Relaxed structures: Fm-3m BaO(100) on Fm-3m HgF2(100)

1 cell of BaO(100) on 1 of HgF2(100), with [01-1] along [011]; the film is strained by +0.4% and +0.4% in the plane and +0.0% along its normal. The learned potential PET-MAD placed the film on the substrate, for up to three pairs of terminations. DFT then relaxed up to 6 Å on each side of the interface, with the rest of the substrate held and the rest of the film rigid, and the same atoms of each slab alone.

The interface (7 Ba, 16 F, 8 Hg and 7 O atoms), relaxed in r2SCAN+rVV10:
38
Lattice="3.9174 0 0 0 3.9174 0 0 0 53.76" pbc="T T F"
F 1.94 0.509 6.776
Hg 1.951 2.237 7.903
F 3.91 1.932 9.326
F 1.953 3.822 9.375
Hg 3.916 3.913 10.728
F 1.959 0 12.109
F 0 1.959 12.109
Hg 1.959 1.959 13.494
F 1.959 0 14.879
F 0 1.959 14.879
Hg 0 0 16.264
F 1.959 0 17.649
F 0 1.959 17.649
Hg 1.959 1.959 19.034
F 1.959 0 20.419
F 0 1.959 20.419
Hg 0 0 21.804
F 0.002 1.959 23.148
F 1.961 3.917 23.263
Hg 1.965 1.958 24.56
F 0.009 1.954 25.847
F 1.971 3.914 26.166
Hg 0.009 3.916 27.365
F 0.035 1.958 28.48
Ba 1.988 1.956 30.371
O 0.021 3.915 30.62
O 1.987 1.956 33.18
Ba 0.029 3.913 33.164
Ba 1.988 1.954 35.936
O 0.029 3.913 35.936
O 1.988 1.954 38.693
Ba 0.029 3.913 38.693
Ba 1.988 1.954 41.45
O 0.029 3.913 41.45
Ba 0.033 3.917 44.221
O 1.979 1.958 44.278
O 0.024 3.904 46.807
Ba 1.987 1.953 46.941

The strained slab of Fm-3m BaO(100) alone (7 Ba and 7 O atoms), relaxed in r2SCAN+rVV10:
14
Lattice="3.9174 0 0 0 3.9174 0 0 0 30.24" pbc="T T F"
Ba 1.989 1.951 6.878
O 0.029 3.907 7.012
O 1.988 1.952 9.518
Ba 0.031 3.909 9.596
Ba 1.991 1.95 12.363
O 0.032 3.909 12.363
O 1.991 1.95 15.12
Ba 0.032 3.909 15.12
Ba 1.991 1.95 17.877
O 0.032 3.909 17.877
Ba 0.035 3.913 20.648
O 1.982 1.954 20.705
O 0.026 3.9 23.234
Ba 1.99 1.949 23.368
